Relaxed surfaces of MnF2 (Fm-3m)

Miller indices refer to the conventional cell with roughly a = 5.1 Å. A slab's termination, or an adsorbate's site, needn't be the most stable one. Unless it was free, the lattice is the bulk crystal's, which may come from another functional.

A (111) slab with CO added as an adsorbate (1 C, 24 F, 12 Mn and 1 O atoms), relaxed in r2SCAN with the first 20 atoms held:
38
Lattice="6.3127 0 0 0 7.299 0 0 0 21.7245" pbc="T T F"
F 2.09 0.002 5.884
F 5.246 1.822 5.884
F 2.09 3.652 5.884
F 5.246 5.472 5.884
Mn 3.14 1.826 6.643
Mn 6.297 3.648 6.643
Mn 3.14 5.475 6.643
Mn 6.297 7.298 6.643
F 4.191 0.001 7.383
F 1.035 1.824 7.383
F 4.191 3.65 7.383
F 1.035 5.474 7.383
F 6.292 0 8.867
F 3.136 1.825 8.867
F 6.292 3.649 8.867
F 3.136 5.475 8.867
Mn 4.186 0 9.612
Mn 1.03 1.825 9.612
Mn 4.186 3.65 9.612
Mn 1.03 5.474 9.612
F 5.187 5.461 10.319
F 5.199 1.798 10.369
F 2.104 3.732 10.385
F 2.159 7.261 10.4
F 1.073 1.856 11.705
F 4.224 3.631 11.876
F 0.857 5.568 11.862
F 4.31 7.236 11.986
Mn 2.082 0.019 12.612
Mn 5.289 1.799 12.612
Mn 2.059 3.611 12.585
Mn 5.181 5.375 12.586
F 3.123 1.813 13.331
F 2.948 5.411 13.315
F 0.057 3.534 13.366
F 0.218 0.362 13.539
C 5.375 5.737 14.837
O 5.51 5.903 15.94

A (111) slab with CO added as an adsorbate (1 C, 24 F, 12 Mn and 1 O atoms), relaxed in r2SCAN with the first 20 atoms held:
38
Lattice="6.3127 0 0 0 7.299 0 0 0 21.7245" pbc="T T F"
F 2.09 0.002 5.884
F 5.246 1.822 5.884
F 2.09 3.652 5.884
F 5.246 5.472 5.884
Mn 3.14 1.826 6.643
Mn 6.297 3.648 6.643
Mn 3.14 5.475 6.643
Mn 6.297 7.298 6.643
F 4.191 0.001 7.383
F 1.035 1.824 7.383
F 4.191 3.65 7.383
F 1.035 5.474 7.383
F 6.292 0 8.867
F 3.136 1.825 8.867
F 6.292 3.649 8.867
F 3.136 5.475 8.867
Mn 4.186 0 9.612
Mn 1.03 1.825 9.612
Mn 4.186 3.65 9.612
Mn 1.03 5.474 9.612
F 5.229 1.822 10.36
F 2.09 3.663 10.356
F 5.229 5.473 10.353
F 2.088 7.291 10.36
F 1.04 1.834 11.808
F 0.998 5.476 11.84
F 4.192 3.652 11.851
F 4.19 7.287 11.854
Mn 2.074 0.001 12.576
Mn 5.24 1.825 12.578
Mn 2.074 3.646 12.574
Mn 5.232 5.475 12.594
F 6.308 0.045 13.335
F 3.124 1.816 13.342
F 6.3 3.626 13.345
F 3.094 5.462 13.335
O 5.202 5.446 15.451
C 4.973 5.096 16.498

A (111) slab (24 F and 12 Mn atoms), relaxed in r2SCAN with the first 20 atoms held:
36
Lattice="6.3127 0 0 0 7.299 0 0 0 21.7245" pbc="T T F"
F 2.09 0.002 5.884
F 5.246 1.822 5.884
F 2.09 3.652 5.884
F 5.246 5.472 5.884
Mn 3.14 1.826 6.643
Mn 6.297 3.648 6.643
Mn 3.14 5.475 6.643
Mn 6.297 7.298 6.643
F 4.191 0.001 7.383
F 1.035 1.824 7.383
F 4.191 3.65 7.383
F 1.035 5.474 7.383
F 6.292 0 8.867
F 3.136 1.825 8.867
F 6.292 3.649 8.867
F 3.136 5.475 8.867
Mn 4.186 0 9.612
Mn 1.03 1.825 9.612
Mn 4.186 3.65 9.612
Mn 1.03 5.474 9.612
F 5.23 5.471 10.35
F 2.09 0 10.367
F 5.229 1.814 10.354
F 2.089 3.666 10.358
F 1.025 1.848 11.814
F 4.194 3.636 11.842
F 1.005 5.485 11.839
F 4.197 7.283 11.859
Mn 2.069 0.004 12.588
Mn 5.239 1.819 12.582
Mn 2.074 3.649 12.583
Mn 5.23 5.464 12.571
F 6.31 0.04 13.341
F 3.112 1.81 13.336
F 6.288 3.659 13.347
F 3.118 5.45 13.334
